Relaxed structures from a DFT study of the reaction Ni(Me-amd)* → Ni* + Me-amd* on Al/Ni-terminated NiAl(110) precovered with 4.3 CN per nm²

They can include metastable forms and reference structures, such as a clean host or a free molecule. Learned potentials proposed many of the starting structures, and made any amorphous part.

A slab (Al32C4N4Ni32), relaxed in rev-vdW-DF2 with the first 32 atoms held:
72
Lattice="9.9787 0 0 -3.3262 9.408 0 0 0 25" pbc="T T F"
Ni 0 0 6
Al 2.495 0 6
Ni 4.989 0 6
Al 7.484 0 6
Al -0.832 2.352 6
Ni 1.663 2.352 6
Al 4.158 2.352 6
Ni 6.652 2.352 6
Ni -1.663 4.704 6
Al 0.832 4.704 6
Ni 3.326 4.704 6
Al 5.821 4.704 6
Al -2.495 7.056 6
Ni 0 7.056 6
Al 2.495 7.056 6
Ni 4.989 7.056 6
Al 0.832 1.176 8.037
Ni 3.326 1.176 8.037
Al 5.821 1.176 8.037
Ni 8.316 1.176 8.037
Ni 0 3.528 8.037
Al 2.495 3.528 8.037
Ni 4.989 3.528 8.037
Al 7.484 3.528 8.037
Al -0.832 5.88 8.037
Ni 1.663 5.88 8.037
Al 4.158 5.88 8.037
Ni 6.653 5.88 8.037
Ni -1.663 8.232 8.037
Al 0.832 8.232 8.037
Ni 3.326 8.232 8.037
Al 5.821 8.232 8.037
Al 2.49 0.019 10.034
Ni 4.995 0.029 10.044
Al 4.173 2.346 10.035
Al 0.826 4.708 10.029
Ni 3.338 4.69 10.03
Al 5.815 4.677 10.043
Al -2.477 7.041 10.043
Al 2.495 7.051 9.98
Al 4.166 9.391 10.026
Al -0.825 2.368 10.059
Ni 1.666 2.393 10.094
Ni -0.007 7.068 10.061
Ni 5.001 7.051 10.103
Ni 6.626 9.36 10.113
Ni 6.686 2.336 10.177
Ni 8.305 4.706 10.161
Ni 1.718 5.939 11.916
Ni 3.254 8.147 11.904
Ni 3.232 1.229 12.03
Ni 8.276 1.164 11.985
Ni 4.924 3.567 12.008
Ni 6.544 5.862 11.992
Ni -1.647 8.328 11.977
Al 5.885 1.087 12.145
Al 0.811 1.179 12.088
Ni 0.099 3.531 12.058
Al 2.478 3.615 12.132
Al -0.663 5.859 12.121
Al 0.842 8.259 12.108
Al 4.115 5.86 12.181
Al 5.82 8.158 12.21
Al 7.372 3.567 12.28
C 7.581 6.659 13.258
C 4.239 1.946 13.368
C 8.453 0.281 13.596
C -0.853 3.565 13.625
N -1.313 6.979 13.729
N 5.331 2.224 13.832
N 8.102 3.629 14.238
N 5.391 8.714 14.236
